Relaxed point defects in SnZr3O8 (P2)

Each is one defect in a periodic cell, named by the atoms that it adds and removes. Nearby atoms may have rearranged, and its site needn't be the most stable one. Unless it was free, the lattice is the bulk crystal's, which may come from another functional.

Zr in place of one O atom (O63Sn8Zr25, charge +4), loosely relaxed in r2SCAN:
96
Lattice="0 11.408 0 -9.9136 5.704 0.0562 -0.0977 5.704 10.4427" pbc="T T T"
Zr -2.446 3.985 0.09
Sn -9.892 6.805 0.173
O -3.766 8.058 0.912
O -3.614 13.746 0.87
O -3.823 5.282 1.03
O -3.735 10.938 0.951
O -8.647 11.079 0.958
O -8.835 13.923 1.038
O -8.711 8.213 1.128
O -8.675 16.698 1.072
O -1.152 6.212 1.584
O -1.518 8.918 1.58
O -6.088 6.395 1.719
O -6.01 12.027 1.701
O -6.449 14.856 1.691
O -1.393 3.435 1.758
O -6.413 9.178 1.756
O -0.989 11.944 1.825
Zr -9.929 15.647 2.355
Zr -9.806 10.355 2.458
Zr -2.532 13.096 2.522
Zr -5.131 4.636 2.591
Zr -2.62 7.284 2.563
Zr -4.865 10.295 2.554
Zr -7.487 13.12 2.557
Zr -7.34 7.652 2.653
O -3.827 14.726 3.394
O -3.66 8.943 3.493
O -3.766 11.863 3.567
O -8.87 11.977 3.569
O -8.54 14.832 3.572
O -3.779 6.007 3.776
O -8.592 9.184 3.753
O -1.099 10.393 4.085
O -6.012 10.794 4.208
O -1.052 4.852 4.315
O -1.465 7.71 4.264
O -6.317 13.57 4.266
O -1.623 13.682 4.285
O -6.23 16.559 4.307
O -6.313 8.01 4.411
Zr -2.908 15.434 4.997
Sn -9.78 17.451 4.994
Zr -0.051 3.098 5.226
Sn -0.073 6.598 5.223
Zr -2.559 9.426 5.178
Sn -4.956 12.349 5.167
Sn -5.063 6.672 5.318
Zr -7.399 15.079 5.271
Zr -7.127 9.768 5.521
O -3.739 13.712 6.056
O -3.693 7.915 6.18
O -8.975 10.591 6.178
O -3.792 10.858 6.169
O -8.586 13.456 6.177
O -8.778 16.232 6.272
O -3.985 16.532 6.267
O -8.415 19.469 6.298
O -6.278 11.719 6.71
O -1.058 11.985 6.702
O -1.44 14.902 6.737
O -1.452 9.094 6.894
O -6.201 17.614 6.947
O -1.146 6.264 6.967
O -6.355 14.649 6.991
O -6.177 9.039 7.098
Zr -2.501 13.128 7.65
Zr -2.522 7.462 7.907
Zr -4.85 10.349 7.878
Zr -0.117 10.267 7.861
Zr -7.484 13.039 7.888
Zr -5.093 15.975 7.903
Zr -7.447 18.832 7.977
Zr -0.209 4.623 8.054
O -3.618 14.811 8.647
O -3.894 12.084 8.737
O -3.563 9.162 8.812
O -8.619 14.769 8.776
O -8.877 17.667 8.837
O -3.926 17.695 8.806
O -8.61 20.566 8.795
O -8.873 11.938 8.932
O -1.328 13.827 9.306
O -6.141 10.943 9.475
O -1.248 10.942 9.481
O -1.34 8.054 9.583
O -6.391 13.725 9.585
O -6.176 16.596 9.562
O -1.247 16.616 9.684
O -6.407 19.429 9.672
Sn -5.057 12.455 10.424
Sn -0.138 12.538 10.367
Zr -2.682 15.27 10.375
Zr -7.559 15.361 10.394
Zr -7.519 21.139 10.411
Sn -5.028 18.174 10.463

Zr in place of one O atom (O63Sn8Zr25, charge +6), loosely relaxed in r2SCAN:
96
Lattice="0 11.408 0 -9.9136 5.704 0.0562 -0.0977 5.704 10.4427" pbc="T T T"
Sn -4.97 6.801 0.036
Sn -4.907 12.487 0.065
Zr -7.432 15.446 0.107
Zr -7.471 9.696 0.227
O -3.631 13.833 0.885
O -3.847 5.23 0.978
O -3.815 8.217 0.959
O -8.851 16.631 0.965
O -8.781 11.117 1.063
O -8.655 8.018 1.241
O -3.649 11.102 1.193
O -8.729 13.864 1.167
O -1.374 6.516 1.326
O -1.176 3.766 1.643
O -6.089 6.243 1.642
O -1.493 9.212 1.671
O -5.964 12.03 1.75
O -1.057 12.322 1.785
O -6.362 14.862 1.769
O -6.365 9.099 1.87
Zr -2.895 12.91 2.538
Zr -4.915 4.594 2.641
Zr -2.675 7.57 2.577
Zr -9.838 15.796 2.553
Zr -0.224 5.562 2.658
Zr -4.916 10.247 2.689
Zr -7.329 13.209 2.734
Zr -0.102 2.604 2.889
Zr -7.134 7.333 2.933
O -3.579 14.682 3.514
O -3.848 6.228 3.602
O -8.954 17.829 3.624
O -3.55 9.066 3.685
O -8.486 14.842 3.689
O -8.37 9.054 3.761
O -3.798 11.757 3.848
O -1.105 7.172 3.91
O -8.575 11.975 3.886
O -0.916 4.414 4.141
O -1.139 10.373 4.198
O -6.086 10.948 4.235
O -6.25 16.748 4.188
O -1.48 13.292 4.266
O -6.201 13.781 4.397
O -6.139 8.082 4.522
Sn -0.303 11.896 5.175
Sn -4.909 6.655 5.323
Zr -7.325 9.864 5.326
Zr -2.515 15.163 5.281
Zr -7.382 15.347 5.348
Sn -5.04 12.409 5.375
Zr -2.683 9.672 5.474
Sn -9.813 12.395 5.549
O -3.604 7.904 6.232
O -3.635 13.577 6.215
O -3.936 16.397 6.173
O -8.921 10.658 6.337
O -4.114 10.742 6.326
O -8.847 16.564 6.284
O -8.601 13.739 6.36
O -1.485 11.614 6.743
O -1.334 8.927 6.843
O -6.356 11.806 6.83
O -1.266 6.093 6.854
O -1.314 14.589 6.855
O -6.154 17.594 6.894
O -6.578 8.983 7.031
O -6.357 14.74 7.019
Zr -2.465 7.389 7.947
Zr -0.089 10.149 7.929
Zr -2.515 13.047 7.911
Zr -5.054 15.971 7.926
Zr -0.15 4.452 7.979
Zr -5.154 10.19 8.014
Zr -7.431 13.116 8.038
Zr -7.26 18.725 8.169
O -3.574 9.156 8.747
O -3.627 14.8 8.745
O -8.946 17.757 8.705
O -8.927 11.989 8.827
O -3.999 11.986 8.822
O -3.898 17.626 8.89
O -8.568 20.442 8.893
O -8.591 14.84 8.993
O -1.278 11.061 9.358
O -1.309 13.949 9.433
O -1.281 8.182 9.509
O -6.324 11.04 9.493
O -1.305 16.745 9.527
O -6.319 16.793 9.526
O -6.187 19.593 9.629
O -6.331 13.861 9.654
Zr -2.524 9.79 10.444
Zr -2.627 15.427 10.413
Sn -9.958 18.332 10.371
Sn -9.978 12.521 10.488

Zr in place of one O atom (O63Sn8Zr25, charge -2), loosely relaxed in r2SCAN:
96
Lattice="0 11.408 0 -9.9136 5.704 0.0562 -0.0977 5.704 10.4427" pbc="T T T"
Zr -7.665 6.38 0.148
Sn -0.019 6.63 0.059
Zr -2.272 9.732 0.17
Sn -0.157 1.793 0.452
O -8.748 16.033 0.733
O -3.721 13.698 0.872
O -8.933 10.64 1.004
O -3.792 10.902 1.036
O -8.479 13.371 1.012
O -3.777 5.144 1.055
O -3.428 8.25 1.162
O -1.348 3.325 1.543
O -1.148 6.273 1.717
O -6.366 9.168 1.727
O -6.087 11.942 1.656
O -1.324 11.961 1.741
O -6.265 14.708 1.742
O -6.307 6.192 1.838
O -1.173 9.202 1.798
Zr -9.691 16.317 2.522
Zr -5.025 4.677 2.59
Zr -2.684 13.196 2.59
Zr -0.123 4.612 2.657
Zr -2.382 7.569 2.723
Zr -4.979 10.284 2.655
Zr -7.465 7.585 2.81
Zr -7.368 13.106 2.774
O -3.869 6.385 3.529
O -8.443 14.923 3.467
O -3.61 14.883 3.533
O -8.601 9.172 3.573
O -3.544 9.233 3.601
O -8.895 12.014 3.58
O -3.923 12.035 3.628
O -8.657 17.643 3.874
O -6.235 10.987 4.219
O -1.362 13.736 4.227
O -1.245 5.202 4.295
O -1.357 8.048 4.428
O -6.161 8.123 4.39
O -1.058 10.855 4.352
O -6.317 13.759 4.442
O -6.016 16.577 4.38
Sn -0.071 6.735 5.211
Sn -4.922 6.757 5.24
Sn -0.112 12.469 5.224
Zr -7.542 15.522 5.19
Zr -7.466 9.692 5.302
Zr -2.494 9.719 5.273
Sn -5.023 12.455 5.297
Zr -2.514 15.297 5.25
O -8.775 13.886 6.041
O -3.637 8.005 6.138
O -4.015 10.822 6.106
O -8.855 10.909 6.131
O -8.68 19.461 6.073
O -3.738 13.751 6.231
O -3.776 16.604 6.195
O -8.717 16.777 6.415
O -1.125 6.342 6.899
O -6.191 12.026 6.909
O -1.221 12.049 6.873
O -6.445 14.929 6.901
O -1.407 14.851 6.91
O -6.052 17.687 6.888
O -6.468 9.112 6.953
O -1.523 9.194 7.003
Zr -7.639 13.295 7.653
Zr -7.616 18.696 7.687
Zr -2.571 7.413 7.816
Zr -0.134 10.376 7.834
Zr -4.941 15.948 7.805
Zr -5.142 10.366 7.889
Zr -2.506 13.246 7.931
Zr -9.937 10.374 7.983
O -8.678 11.895 8.622
O -3.848 9.062 8.717
O -3.718 11.803 8.667
O -8.768 14.862 8.742
O -8.633 20.359 8.681
O -3.905 17.623 8.773
O -3.637 14.785 8.889
O -8.86 17.633 8.929
O -6.752 13.658 9.449
O -1.277 16.564 9.38
O -6.372 19.079 9.401
O -1.631 8.084 9.497
O -6.312 10.64 9.548
O -1.247 10.864 9.53
O -6.049 16.363 9.517
O -1.376 13.68 9.637
Zr -2.764 9.676 10.294
Zr -7.56 15.331 10.437
Sn -5.028 17.992 10.431
Zr -7.453 20.521 10.398
Sn -4.757 12.707 10.462

Zr in place of one O atom (O63Sn8Zr25, charge +3, atomic moments summing to 0.6 μB), loosely relaxed in r2SCAN:
96
Lattice="0 11.408 0 -9.9136 5.704 0.0562 -0.0977 5.704 10.4427" pbc="T T T"
Zr -7.691 6.324 0.048
Sn -0.042 6.615 0.041
Sn -4.769 6.796 0.062
Zr -2.384 9.691 0.06
Zr -7.332 9.779 0.055
Zr -7.404 14.73 0.072
Sn -0.368 1.502 0.331
O -3.663 13.677 0.896
O -3.898 5.156 0.995
O -3.582 8.051 0.994
O -8.91 10.64 0.989
O -3.864 10.815 1.004
O -8.601 16.254 1.042
O -8.552 13.407 1.084
O -1.318 3.255 1.546
O -6.152 6.358 1.6
O -6.168 11.865 1.563
O -1.199 6.171 1.667
O -1.304 9.064 1.703
O -6.405 9.083 1.752
O -1.33 11.843 1.783
O -6.279 14.68 1.807
Zr -5.01 4.609 2.645
Zr -2.631 13.167 2.641
Zr -0.096 4.546 2.664
Zr -2.443 7.471 2.677
Zr -5.013 10.278 2.674
Zr -9.909 15.968 2.688
Zr -7.328 12.997 2.861
Zr -7.262 7.456 2.997
O -3.934 6.363 3.514
O -8.505 9.113 3.526
O -3.533 9.202 3.516
O -3.597 14.891 3.528
O -8.883 11.942 3.632
O -3.91 11.991 3.638
O -8.489 14.803 3.567
O -8.844 17.71 3.556
O -6.287 11.121 4.179
O -1.344 13.747 4.247
O -6.271 16.862 4.154
O -1.247 5.198 4.269
O -1.354 8.039 4.338
O -1.076 10.825 4.346
O -6.091 8.273 4.401
O -6.223 13.85 4.427
Sn -0.102 6.738 5.226
Sn -4.924 6.794 5.24
Sn -0.075 12.45 5.174
Zr -7.486 15.485 5.19
Zr -2.544 9.709 5.254
Zr -7.527 9.789 5.278
Sn -4.983 12.484 5.313
Zr -2.473 15.297 5.273
O -8.619 19.426 6.02
O -3.665 8.064 6.12
O -8.721 13.831 6.099
O -3.841 16.608 6.098
O -8.928 10.884 6.189
O -3.99 10.859 6.193
O -3.682 13.749 6.225
O -8.749 16.707 6.294
O -6.077 17.729 6.847
O -1.171 6.338 6.92
O -1.461 9.202 6.934
O -6.2 12.037 6.902
O -1.165 12.042 6.865
O -6.402 14.951 6.909
O -6.516 9.186 6.961
O -1.416 14.87 6.981
Zr -7.544 13.368 7.657
Zr -7.59 18.785 7.695
Zr -2.581 7.501 7.779
Zr -4.892 16.02 7.782
Zr -5.162 10.353 7.889
Zr -2.478 13.189 7.915
Zr -9.974 16.043 7.886
Zr -9.976 10.387 8.005
O -3.77 9.182 8.733
O -8.655 11.989 8.651
O -3.952 12.002 8.803
O -3.609 14.839 8.824
O -3.861 17.664 8.768
O -8.623 20.457 8.771
O -8.588 14.861 8.86
O -8.84 17.669 8.903
O -1.582 8.136 9.439
O -1.289 10.902 9.438
O -6.316 19.209 9.433
O -6.068 16.474 9.452
O -1.369 13.7 9.599
O -1.171 16.658 9.565
O -6.282 10.744 9.683
O -6.47 13.559 9.668
Zr -2.68 9.675 10.373
Sn -4.989 18.033 10.434

Zr in place of one O atom (O63Sn8Zr25, charge +1, atomic moments summing to 0.7 μB), loosely relaxed in r2SCAN:
96
Lattice="0 11.408 0 -9.9136 5.704 0.0562 -0.0977 5.704 10.4427" pbc="T T T"
Sn -0.008 6.632 0.042
Zr -2.399 9.693 0.046
Zr -7.7 6.396 0.122
Zr -7.37 9.602 0.09
Zr -7.415 14.942 0.072
Sn -0.289 1.587 0.4
O -3.676 13.678 0.894
O -3.858 5.159 1.008
O -3.591 8.012 0.956
O -8.888 10.637 0.979
O -3.866 10.819 1
O -8.774 16.228 1.049
O -8.525 13.437 1.053
O -1.325 3.277 1.558
O -6.114 6.337 1.617
O -6.115 11.927 1.639
O -1.167 6.196 1.674
O -1.353 9.07 1.706
O -6.356 9.106 1.793
O -1.328 11.87 1.799
O -6.295 14.749 1.807
Zr -0.064 4.551 2.65
Zr -2.464 7.466 2.649
Zr -0.034 10.269 2.633
Zr -2.633 13.176 2.635
Zr -5.005 4.633 2.652
Zr -5.008 10.292 2.691
Zr -7.357 13.055 2.804
Zr -7.309 7.434 2.946
O -3.921 6.359 3.547
O -8.512 9.108 3.545
O -3.529 9.19 3.514
O -3.592 14.902 3.529
O -8.875 11.949 3.597
O -3.903 12.005 3.636
O -8.509 14.812 3.57
O -8.862 17.687 3.594
O -6.271 11.095 4.218
O -6.267 16.843 4.175
O -1.235 5.185 4.257
O -1.349 8.025 4.317
O -1.35 13.743 4.258
O -6.086 8.267 4.396
O -1.122 10.839 4.372
O -6.222 13.851 4.401
Sn -0.09 6.725 5.197
Sn -0.08 12.447 5.193
Zr -7.495 15.466 5.193
Sn -4.952 6.793 5.258
Zr -7.505 9.747 5.281
Zr -2.54 9.671 5.257
Sn -4.987 12.488 5.295
Zr -2.482 15.312 5.275
O -8.609 19.404 6.048
O -3.661 8.031 6.144
O -8.699 13.788 6.075
O -3.871 16.591 6.119
O -8.914 10.878 6.16
O -3.975 10.851 6.162
O -3.669 13.734 6.203
O -8.786 16.657 6.271
O -1.175 6.334 6.883
O -1.461 9.181 6.942
O -6.169 12.035 6.895
O -1.167 12.041 6.882
O -6.402 14.931 6.892
O -6.105 17.721 6.869
O -6.494 9.182 6.971
O -1.406 14.874 6.958
Zr -7.546 13.328 7.672
Zr -2.566 7.47 7.814
Zr -4.952 16.016 7.821
Zr -7.575 18.818 7.765
Zr -5.125 10.351 7.869
Zr -2.462 13.216 7.905
Zr -9.979 16.039 7.892
Zr -9.971 10.415 8.002
O -8.657 11.97 8.643
O -3.751 9.163 8.726
O -3.87 11.976 8.785
O -3.615 14.841 8.802
O -8.593 14.859 8.791
O -3.91 17.678 8.771
O -8.621 20.485 8.76
O -8.874 17.69 8.867
O -1.574 8.121 9.46
O -1.259 10.88 9.476
O -6.098 16.432 9.504
O -1.252 16.63 9.487
O -6.35 19.237 9.472
O -6.173 10.811 9.627
O -6.391 13.561 9.586
O -1.365 13.694 9.599
Zr -2.677 9.662 10.365
Sn -5.041 18.036 10.445
Sn -4.875 12.453 10.456

Zr in place of one O atom (O63Sn8Zr25, charge +5, atomic moments summing to 0.7 μB), loosely relaxed in r2SCAN:
96
Lattice="0 11.408 0 -9.9136 5.704 0.0562 -0.0977 5.704 10.4427" pbc="T T T"
Zr -2.456 3.982 0.104
Sn -9.87 6.814 0.161
O -3.75 8.046 0.891
O -3.606 13.744 0.872
O -3.82 5.272 1.042
O -3.689 10.983 0.982
O -8.629 11.088 0.965
O -8.827 13.927 1.038
O -8.686 8.221 1.112
O -8.66 16.693 1.052
O -1.145 6.217 1.59
O -1.52 8.932 1.598
O -6.062 6.381 1.729
O -6.369 9.195 1.722
O -6 12.044 1.692
O -6.435 14.852 1.67
O -1.385 3.416 1.767
O -0.938 11.954 1.832
Zr -9.913 15.653 2.345
Zr -9.808 10.368 2.443
Zr -2.516 13.067 2.498
Zr -5.115 4.603 2.608
Zr -2.629 7.278 2.552
Zr -7.286 7.687 2.607
Zr -4.848 10.337 2.553
Zr -7.476 13.128 2.57
O -3.745 14.721 3.413
O -3.674 8.943 3.479
O -3.756 11.884 3.583
O -8.868 11.978 3.579
O -8.538 14.843 3.571
O -8.582 9.174 3.731
O -3.78 6.005 3.784
O -1.114 10.428 4.078
O -6.03 10.844 4.178
O -1.065 4.856 4.302
O -1.475 7.723 4.26
O -1.475 13.533 4.309
O -6.302 13.616 4.264
O -6.232 16.564 4.303
O -6.303 8.03 4.396
Zr -2.905 15.45 5.047
Sn -0.091 11.769 5.115
Sn -0.072 6.629 5.218
Zr -2.594 9.392 5.174
Sn -4.957 12.375 5.173
Sn -5.077 6.673 5.306
Zr -9.946 8.895 5.277
Zr -7.427 15.114 5.282
Zr -7.108 9.78 5.464
O -3.839 10.818 6.139
O -3.719 13.72 6.06
O -3.722 7.919 6.191
O -8.945 10.591 6.176
O -8.586 13.477 6.18
O -8.493 19.336 6.212
O -8.834 16.27 6.28
O -3.983 16.552 6.274
O -6.269 11.726 6.697
O -1.428 14.901 6.735
O -1.164 11.913 6.823
O -1.146 6.254 6.948
O -1.454 9.068 6.871
O -6.214 17.606 6.934
O -6.356 14.658 6.982
O -6.245 9.037 7.075
Zr -2.546 13.165 7.714
Zr -2.522 7.454 7.904
Zr -0.152 10.192 7.928
Zr -4.87 10.315 7.864
Zr -7.46 13.03 7.883
Zr -5.101 15.981 7.903
Zr -7.475 18.804 7.963
Zr -0.207 4.639 8.063
O -3.91 12.059 8.733
O -3.625 14.824 8.663
O -3.56 9.156 8.812
O -8.596 14.751 8.772
O -8.884 17.637 8.842
O -3.922 17.694 8.81
O -8.619 20.54 8.756
O -8.868 11.933 8.918
O -1.336 13.832 9.333
O -1.303 8.078 9.55
O -6.149 10.936 9.462
O -1.235 10.924 9.527
O -6.38 13.722 9.581
O -6.166 16.608 9.558
O -6.41 19.419 9.637
O -1.245 16.631 9.689
Sn -5.059 12.439 10.424
Sn -0.129 12.542 10.372
Zr -2.677 15.282 10.394
Zr -7.55 15.378 10.381
Zr -7.52 21.119 10.391
Sn -5.028 18.187 10.454

Zr in place of one O atom (O63Sn8Zr25, charge -1, atomic moments summing to 0.7 μB), loosely relaxed in r2SCAN:
96
Lattice="0 11.408 0 -9.9136 5.704 0.0562 -0.0977 5.704 10.4427" pbc="T T T"
Sn -0.014 6.617 0.042
Zr -7.537 6.451 0.112
Zr -2.332 9.709 0.097
Sn -0.187 1.683 0.363
O -3.71 13.72 0.883
O -8.728 16.226 0.918
O -8.916 10.651 0.999
O -3.757 10.937 1.024
O -8.531 13.422 1.029
O -3.783 5.16 1.07
O -3.481 8.242 1.157
O -1.338 3.316 1.53
O -6.077 11.944 1.64
O -1.158 6.251 1.699
O -1.229 9.13 1.745
O -6.347 9.177 1.737
O -1.226 11.956 1.782
O -6.293 14.699 1.761
O -6.33 6.153 1.9
Zr -5.029 4.644 2.602
Zr -0.115 4.592 2.648
Zr -4.94 10.294 2.628
Zr -2.645 13.191 2.581
Zr -9.83 16.08 2.627
Zr -2.431 7.504 2.713
Zr -7.36 13.061 2.768
Zr -7.383 7.6 2.859
O -8.468 14.855 3.517
O -3.61 14.862 3.544
O -3.887 6.354 3.559
O -8.568 9.196 3.579
O -3.542 9.209 3.59
O -8.889 11.994 3.592
O -3.882 12.02 3.626
O -8.776 17.718 3.655
O -6.211 10.993 4.196
O -1.356 13.749 4.231
O -1.245 5.196 4.29
O -1.355 8.045 4.377
O -6.144 8.143 4.409
O -1.066 10.83 4.365
O -6.303 13.742 4.428
O -6.052 16.595 4.386
Sn -0.086 6.736 5.201
Sn -0.079 12.478 5.174
Zr -7.509 15.467 5.205
Sn -4.938 6.737 5.266
Zr -7.466 9.745 5.304
Zr -2.521 9.701 5.277
Sn -4.999 12.446 5.284
Zr -2.518 15.297 5.255
O -3.653 8.006 6.135
O -3.995 10.829 6.127
O -8.8 13.886 6.058
O -8.66 19.467 6.06
O -8.852 10.942 6.164
O -3.726 13.738 6.231
O -3.797 16.593 6.211
O -8.724 16.767 6.315
O -1.195 12.06 6.839
O -1.136 6.35 6.903
O -6.199 11.994 6.874
O -6.443 14.914 6.888
O -1.419 14.87 6.936
O -6.061 17.7 6.923
O -6.479 9.128 6.959
O -1.523 9.191 6.995
Zr -7.636 13.265 7.628
Zr -7.6 18.758 7.712
Zr -2.588 7.422 7.809
Zr -0.1 10.369 7.79
Zr -4.965 15.946 7.827
Zr -5.138 10.354 7.897
Zr -2.486 13.209 7.904
Zr -9.953 10.395 7.984
O -3.826 9.066 8.726
O -3.733 11.816 8.712
O -8.669 11.906 8.677
O -8.664 20.404 8.729
O -8.793 14.844 8.768
O -3.896 17.617 8.785
O -3.647 14.767 8.89
O -8.859 17.649 8.892
O -6.681 13.729 9.337
O -1.237 16.595 9.446
O -6.397 19.158 9.449
O -1.634 8.07 9.495
O -6.29 10.637 9.546
O -1.236 10.859 9.489
O -6.049 16.402 9.527
O -1.389 13.666 9.623
Zr -2.74 9.695 10.31
Zr -7.544 15.328 10.433
Sn -5.033 18.043 10.425
Sn -4.756 12.684 10.455
Zr -7.519 20.603 10.454

Sn in place of one O atom (O63Sn9Zr24, charge +2), loosely relaxed in r2SCAN:
96
Lattice="0 11.408 0 -9.9136 5.704 0.0562 -0.0977 5.704 10.4427" pbc="T T T"
Sn -4.858 6.719 0.052
Zr -2.455 9.57 0.084
Zr -7.281 9.789 0.069
Sn -9.906 12.344 0.091
Zr -7.383 14.969 0.051
Sn -0.694 1.245 0.153
Sn -7.98 6.757 0.273
O -3.929 10.756 0.932
O -3.603 13.63 0.869
O -3.872 5.108 1.021
O -3.579 7.949 0.966
O -8.864 10.658 0.996
O -8.524 13.492 1.033
O -8.658 16.317 1.015
O -6.181 11.849 1.541
O -1.351 3.289 1.557
O -1.156 6.172 1.661
O -5.997 6.316 1.736
O -1.298 9.006 1.698
O -6.372 9.075 1.77
O -1.467 11.739 1.835
O -6.267 14.695 1.777
Zr -0.081 4.523 2.642
Zr -5.012 4.602 2.671
Zr -2.443 7.419 2.673
Zr -4.997 10.29 2.665
Zr -2.599 13.215 2.669
Zr -9.916 15.956 2.66
Zr -7.357 13.027 2.783
Zr -7.207 7.412 2.99
O -8.484 9.101 3.514
O -3.524 9.183 3.474
O -8.847 17.72 3.517
O -3.882 6.313 3.588
O -8.859 11.948 3.633
O -3.894 11.989 3.62
O -8.505 14.792 3.565
O -3.591 14.882 3.576
O -6.26 11.089 4.191
O -6.28 16.84 4.203
O -1.207 5.182 4.273
O -1.355 8.019 4.334
O -1.05 10.817 4.343
O -1.31 13.75 4.264
O -6.094 8.25 4.426
O -6.222 13.838 4.377
Sn -0.078 6.745 5.228
Zr -2.542 9.722 5.212
Zr -7.5 15.425 5.214
Sn -9.952 18.137 5.234
Sn -4.937 6.766 5.261
Zr -7.519 9.769 5.262
Sn -4.98 12.491 5.285
Zr -2.455 15.31 5.293
O -8.589 19.403 6.035
O -3.694 8.091 6.081
O -8.902 10.89 6.215
O -3.975 10.872 6.182
O -3.662 13.735 6.21
O -8.698 13.803 6.156
O -3.82 16.614 6.151
O -8.764 16.656 6.281
O -1.162 6.345 6.922
O -1.474 9.214 6.881
O -1.145 12.027 6.862
O -6.177 12.051 6.887
O -6.39 14.926 6.899
O -6.074 17.734 6.876
O -6.514 9.213 6.97
O -1.388 14.858 6.978
Zr -2.632 7.514 7.714
Zr -7.504 13.321 7.746
Zr -4.911 15.998 7.805
Zr -7.56 18.81 7.754
Zr -5.153 10.379 7.883
Zr -2.467 13.157 7.907
Zr -9.973 15.999 7.894
Zr -9.961 10.386 7.992
O -3.818 9.176 8.739
O -8.639 11.957 8.766
O -3.892 11.959 8.834
O -3.605 14.813 8.794
O -3.878 17.69 8.755
O -8.627 20.466 8.771
O -8.569 14.854 8.898
O -8.832 17.657 8.881
O -1.597 8.219 9.304
O -1.254 10.911 9.439
O -6.104 16.543 9.418
O -1.3 16.589 9.508
O -6.333 19.292 9.47
O -6.309 13.672 9.553
O -1.358 13.68 9.583
O -6.264 10.869 9.694
Zr -2.666 9.705 10.351
Sn -5.01 18.07 10.418

Sn in place of one O atom (O63Sn9Zr24, charge +4), loosely relaxed in r2SCAN:
96
Lattice="0 11.408 0 -9.9136 5.704 0.0562 -0.0977 5.704 10.4427" pbc="T T T"
Sn -0.05 0.558 0.012
Zr -2.52 9.472 0.018
Sn -4.988 6.705 0.082
Zr -7.009 9.874 0.149
Sn -9.9 12.358 0.072
Zr -7.386 15.236 0.06
Sn -9.766 8.867 0.174
O -3.911 10.771 0.904
O -3.64 13.715 0.905
O -3.657 7.935 1.002
O -8.821 10.583 1.005
O -8.528 13.529 0.979
O -3.928 5.142 1.061
O -8.826 16.338 1.08
O -6.231 11.754 1.469
O -1.351 3.48 1.59
O -6.201 6.22 1.657
O -1.077 6.245 1.707
O -1.391 9.059 1.691
O -1.239 11.852 1.686
O -6.341 9.017 1.835
O -6.31 14.721 1.75
Zr -2.487 13.178 2.589
Zr -5.038 4.587 2.711
Zr -2.453 7.434 2.682
Zr -4.909 10.289 2.673
Zr -7.395 13.095 2.662
Zr -0.091 10.193 2.751
Zr -0.104 4.654 2.858
Zr -7.269 7.33 2.945
O -8.513 9.099 3.514
O -3.895 12.043 3.518
O -3.561 14.871 3.513
O -8.897 17.729 3.544
O -3.928 6.334 3.567
O -3.53 9.167 3.575
O -8.512 14.779 3.605
O -8.82 11.983 3.66
O -1.259 13.851 4.199
O -6.274 16.775 4.226
O -1.268 5.315 4.347
O -1.24 8.139 4.294
O -6.142 10.972 4.252
O -6.232 13.797 4.333
O -6.219 8.101 4.448
O -1.181 10.951 4.353
Zr -7.482 9.71 5.232
Sn -4.997 12.463 5.24
Zr -2.526 15.305 5.246
Sn -9.955 18.231 5.244
Sn -4.935 6.774 5.279
Zr -2.515 9.684 5.306
Sn -9.936 12.554 5.344
Zr -7.428 15.339 5.262
O -3.624 8.035 6.128
O -3.698 13.728 6.137
O -3.859 16.59 6.127
O -8.734 16.697 6.149
O -8.824 10.938 6.16
O -3.883 10.946 6.222
O -8.694 19.513 6.192
O -8.7 13.858 6.335
O -1.139 6.286 6.909
O -6.462 9.195 6.941
O -1.135 11.983 6.897
O -6.129 12.084 6.944
O -1.459 14.777 6.923
O -6.078 17.746 6.888
O -1.419 9.174 6.986
O -6.416 14.878 6.994
Zr -9.842 16.064 7.715
Zr -2.53 7.441 7.803
Zr -9.915 10.217 7.776
Zr -5.108 10.353 7.848
Zr -2.586 13.09 7.835
Zr -4.932 16.009 7.776
Zr -7.485 18.865 7.853
Zr -7.491 13.197 7.968
O -3.748 9.088 8.696
O -8.868 11.945 8.812
O -3.688 14.722 8.751
O -3.827 17.647 8.782
O -8.878 17.692 8.83
O -8.589 20.508 8.819
O -3.8 11.821 8.974
O -8.554 14.939 8.983
O -6.104 16.683 9.346
O -1.212 16.323 9.425
O -6.21 10.895 9.53
O -6.315 19.409 9.532
O -1.519 7.891 9.566
O -1.027 10.526 9.63
O -1.476 13.502 9.557
O -6.367 13.769 9.682
Zr -2.87 9.71 10.355
Sn -4.986 18.134 10.406
